Relaxed structures: P63/mmc Mg(0001) on P42/mnm RuO2(110)

16 cells of Mg(0001) on 7 of RuO2(110), with [11-20] along [1-10]; the film is strained by +0.6% and +0.0% in the plane and +0.0% along its normal. The learned potential PET-MAD placed the film on the substrate, for up to three pairs of terminations. DFT then relaxed up to 6 Å on each side of the interface, with the rest of the substrate held and the rest of the film rigid, and the same atoms of each slab alone.

The interface (Mg80O112Ru56), relaxed in r2SCAN+rVV10:
248
Lattice="0 6.3195 0 -21.7717 0 0 0 0 38.4" pbc="T T F"
O -18.666 0.005 7.425
O -15.556 0.005 7.425
O -12.445 0.005 7.425
O -9.335 0.005 7.425
O -6.225 0.005 7.425
O -3.115 0.005 7.425
O -0.004 0.005 7.425
Ru -20.219 0.001 8.517
Ru -17.109 0.001 8.517
Ru -13.998 0.001 8.517
Ru -10.888 0.001 8.517
Ru -7.778 0.001 8.517
Ru -4.668 0.001 8.517
Ru -1.557 0.001 8.517
O -20.216 1.961 8.549
O -17.105 1.961 8.549
O -13.995 1.961 8.549
O -10.885 1.961 8.549
O -7.775 1.961 8.549
O -4.664 1.961 8.549
O -1.554 1.961 8.549
O -20.214 4.363 8.548
O -17.104 4.363 8.548
O -13.994 4.363 8.548
O -10.883 4.363 8.548
O -7.773 4.363 8.548
O -4.663 4.363 8.548
O -1.553 4.363 8.548
Ru -18.659 3.162 8.693
Ru -15.549 3.162 8.693
Ru -12.439 3.162 8.693
Ru -9.329 3.162 8.693
Ru -6.218 3.162 8.693
Ru -3.108 3.162 8.693
Ru 0.002 3.162 8.693
O -18.66 0.001 9.807
O -15.55 0.001 9.807
O -12.439 0.001 9.807
O -9.329 0.001 9.807
O -6.219 0.001 9.807
O -3.109 0.001 9.807
O 0.002 0.001 9.807
O -18.663 3.159 10.562
O -15.552 3.159 10.562
O -12.442 3.159 10.562
O -9.332 3.159 10.562
O -6.222 3.159 10.562
O -3.111 3.159 10.562
O -0.001 3.159 10.562
Ru -18.66 0.002 11.747
Ru -15.55 0.002 11.747
Ru -12.44 0.002 11.747
Ru -9.329 0.002 11.747
Ru -6.219 0.002 11.747
Ru -3.109 0.002 11.747
Ru 0.001 0.002 11.747
O -20.215 1.221 11.761
O -17.105 1.221 11.761
O -13.995 1.221 11.761
O -10.885 1.221 11.761
O -7.774 1.221 11.761
O -4.664 1.221 11.761
O -1.554 1.221 11.761
Ru -20.217 3.16 11.777
Ru -17.107 3.16 11.777
Ru -13.996 3.16 11.777
Ru -10.886 3.16 11.777
Ru -7.776 3.16 11.777
Ru -4.666 3.16 11.777
Ru -1.555 3.16 11.777
O -20.215 5.1 11.763
O -17.105 5.1 11.763
O -13.994 5.1 11.763
O -10.884 5.1 11.763
O -7.774 5.1 11.763
O -4.664 5.1 11.763
O -1.553 5.1 11.763
O -18.662 3.16 12.996
O -15.551 3.16 12.996
O -12.441 3.16 12.996
O -9.331 3.16 12.996
O -6.221 3.16 12.996
O -3.11 3.16 12.996
O 0 3.16 12.996
O -18.662 0 13.697
O -15.551 0 13.697
O -12.441 0 13.697
O -9.331 0 13.697
O -6.221 0 13.697
O -3.11 0 13.697
O 0 0 13.697
Ru -10.885 0.002 14.944
O -20.21 1.93 14.947
O -17.098 1.931 14.929
O -13.987 1.929 14.929
O -10.886 1.93 14.917
O -7.786 1.929 14.924
O -4.672 1.931 14.927
O -1.562 1.93 14.945
Ru -18.649 3.16 14.926
Ru -15.542 3.161 14.905
Ru -12.432 3.163 14.903
Ru -9.341 3.163 14.903
Ru -6.23 3.159 14.903
Ru -3.121 3.159 14.931
Ru -0.001 3.159 14.916
O -20.211 4.387 14.943
O -17.1 4.388 14.923
O -13.987 4.391 14.917
O -10.886 4.394 14.909
O -7.784 4.391 14.914
O -4.671 4.387 14.923
O -1.561 4.388 14.942
Ru -17.106 6.319 14.934
Ru -13.993 6.318 14.938
Ru -7.779 6.318 14.939
Ru -4.665 6.318 14.936
Ru -20.225 6.318 14.96
Ru -1.548 6.318 14.961
O -18.663 6.316 16.136
O -15.556 6.312 16.132
O -9.34 6.315 16.149
O -6.22 6.315 16.137
O -3.106 6.317 16.138
O -12.429 6.316 16.152
O -0.003 6.316 16.204
O -15.521 3.185 16.825
O -12.403 3.194 16.832
O -9.369 3.19 16.833
O -6.258 3.176 16.82
O -18.611 3.173 16.87
O -3.147 3.167 16.883
O -0.004 3.167 16.857
Ru -20.203 3.164 18.012
Ru -17.027 3.168 18.043
Ru -13.95 3.183 17.984
Ru -7.823 3.177 17.985
Ru -4.748 3.167 18.032
Ru -1.558 3.163 18.04
Ru -18.583 0.011 18.112
Ru -15.485 0.024 18.114
Ru -12.427 0.035 18.136
Ru -9.347 0.031 18.141
Ru -6.27 0.014 18.121
Ru -3.207 0.006 18.125
O -13.963 1.268 18.112
O -7.802 1.257 18.126
O -4.735 1.252 18.149
Ru -10.888 3.175 18.055
Ru -0.002 0.005 18.246
O -20.183 1.236 18.177
O -17.041 1.246 18.157
O -1.597 1.231 18.222
O -10.885 1.258 18.181
O -20.178 5.094 18.193
O -17.034 5.101 18.224
O -13.956 5.099 18.156
O -7.812 5.097 18.161
O -4.739 5.084 18.171
O -1.598 5.097 18.23
O -10.888 5.114 18.341
O -21.738 3.162 19.361
O -18.578 3.152 19.633
O -15.309 3.165 19.633
O -3.222 3.158 19.602
O -12.566 3.156 19.698
O -9.228 3.157 19.666
O -6.484 3.16 19.663
Mg -19.523 1.5 20.156
Mg -2.332 1.497 20.183
Mg -13.929 1.641 20.185
Mg -7.879 1.639 20.182
Mg -13.922 4.667 20.203
Mg -7.872 4.664 20.197
Mg -19.523 4.803 20.157
Mg -2.333 4.817 20.183
Mg -10.867 6.144 20.402
Mg -16.781 6.258 20.424
Mg -5.025 6.302 20.567
Mg -10.892 2.996 20.728
Mg -16.882 3.104 20.747
Mg -4.897 3.139 20.767
Mg -0.024 3.148 21.242
Mg -0.006 6.312 21.159
Mg -12.899 6.297 22.899
Mg -18.427 6.304 23.015
Mg -7.459 6.287 22.98
Mg -15.676 1.535 23.188
Mg -12.936 3.134 23.229
Mg -7.474 3.126 23.236
Mg -2.144 3.136 23.242
Mg -15.681 4.729 23.184
Mg -10.18 4.697 23.236
Mg -2.141 6.297 23.159
Mg -10.174 1.503 23.258
Mg -4.799 1.538 23.314
Mg -18.429 3.143 23.288
Mg -4.799 4.733 23.314
Mg -21.068 1.549 23.489
Mg -21.068 4.739 23.487
Mg -19.269 1.553 25.864
Mg -13.826 1.553 25.864
Mg -8.383 1.553 25.864
Mg -2.941 1.553 25.864
Mg -16.548 3.133 25.864
Mg -11.105 3.133 25.864
Mg -5.662 3.133 25.864
Mg -0.219 3.133 25.864
Mg -19.269 4.713 25.864
Mg -13.826 4.713 25.864
Mg -8.383 4.713 25.864
Mg -2.941 4.713 25.864
Mg -16.548 6.293 25.864
Mg -11.105 6.293 25.864
Mg -5.662 6.293 25.864
Mg -0.219 6.293 25.864
Mg -21.088 1.55 28.458
Mg -15.645 1.55 28.458
Mg -10.202 1.55 28.458
Mg -4.759 1.55 28.458
Mg -18.367 3.13 28.458
Mg -12.924 3.13 28.458
Mg -7.481 3.13 28.458
Mg -2.038 3.13 28.458
Mg -21.088 4.71 28.458
Mg -15.645 4.71 28.458
Mg -10.202 4.71 28.458
Mg -4.759 4.71 28.458
Mg -18.367 6.29 28.458
Mg -12.924 6.29 28.458
Mg -7.481 6.29 28.458
Mg -2.038 6.29 28.458
Mg -19.268 1.553 31.071
Mg -13.826 1.553 31.071
Mg -8.383 1.553 31.071
Mg -2.94 1.553 31.071
Mg -16.547 3.133 31.071
Mg -11.104 3.133 31.071
Mg -5.661 3.133 31.071
Mg -0.218 3.133 31.071
Mg -19.268 4.713 31.071
Mg -13.826 4.713 31.071
Mg -8.383 4.713 31.071
Mg -2.94 4.713 31.071
Mg -16.547 6.293 31.071
Mg -11.104 6.293 31.071
Mg -5.661 6.293 31.071
Mg -0.218 6.293 31.071

The strained slab of P63/mmc Mg(0001) alone (Mg80), relaxed in r2SCAN+rVV10:
80
Lattice="0 6.3195 0 -21.7717 0 0 0 0 24" pbc="T T F"
Mg -19.306 1.566 6.795
Mg -13.865 1.567 6.8
Mg -8.42 1.569 6.804
Mg -2.978 1.568 6.802
Mg -16.584 3.147 6.799
Mg -11.142 3.148 6.805
Mg -5.698 3.15 6.799
Mg -0.256 3.146 6.8
Mg -19.306 4.725 6.798
Mg -13.863 4.726 6.8
Mg -8.419 4.729 6.8
Mg -2.977 4.73 6.799
Mg -16.585 6.307 6.8
Mg -11.143 6.308 6.797
Mg -5.7 6.308 6.797
Mg -0.257 6.306 6.797
Mg -21.129 1.566 9.412
Mg -15.686 1.565 9.413
Mg -10.244 1.562 9.414
Mg -4.801 1.568 9.412
Mg -18.41 3.143 9.408
Mg -12.968 3.143 9.413
Mg -7.522 3.146 9.412
Mg -2.079 3.148 9.411
Mg -21.13 4.727 9.411
Mg -15.688 4.723 9.412
Mg -10.245 4.722 9.411
Mg -4.799 4.728 9.409
Mg -18.407 6.304 9.411
Mg -12.965 6.304 9.411
Mg -7.521 6.304 9.414
Mg -2.077 6.308 9.413
Mg -19.307 1.567 11.998
Mg -13.864 1.567 11.998
Mg -8.421 1.567 11.998
Mg -2.978 1.567 11.998
Mg -16.585 3.147 11.998
Mg -11.143 3.147 11.998
Mg -5.699 3.147 11.998
Mg -0.257 3.147 11.998
Mg -19.307 4.727 11.998
Mg -13.864 4.727 11.998
Mg -8.421 4.727 11.998
Mg -2.978 4.727 11.998
Mg -16.585 6.307 11.998
Mg -11.143 6.307 11.998
Mg -5.699 6.307 11.998
Mg -0.257 6.307 11.998
Mg -21.126 1.564 14.591
Mg -15.683 1.564 14.591
Mg -10.24 1.564 14.591
Mg -4.797 1.564 14.591
Mg -18.404 3.143 14.591
Mg -12.961 3.143 14.591
Mg -7.518 3.143 14.591
Mg -2.075 3.143 14.591
Mg -21.126 4.723 14.591
Mg -15.683 4.723 14.591
Mg -10.24 4.723 14.591
Mg -4.797 4.723 14.591
Mg -18.404 6.303 14.591
Mg -12.961 6.303 14.591
Mg -7.518 6.303 14.591
Mg -2.075 6.303 14.591
Mg -19.306 1.567 17.205
Mg -13.863 1.567 17.205
Mg -8.42 1.567 17.205
Mg -2.977 1.567 17.205
Mg -16.585 3.147 17.205
Mg -11.142 3.147 17.205
Mg -5.699 3.147 17.205
Mg -0.256 3.147 17.205
Mg -19.306 4.727 17.205
Mg -13.863 4.727 17.205
Mg -8.42 4.727 17.205
Mg -2.977 4.727 17.205
Mg -16.585 6.307 17.205
Mg -11.142 6.307 17.205
Mg -5.699 6.307 17.205
Mg -0.256 6.307 17.205
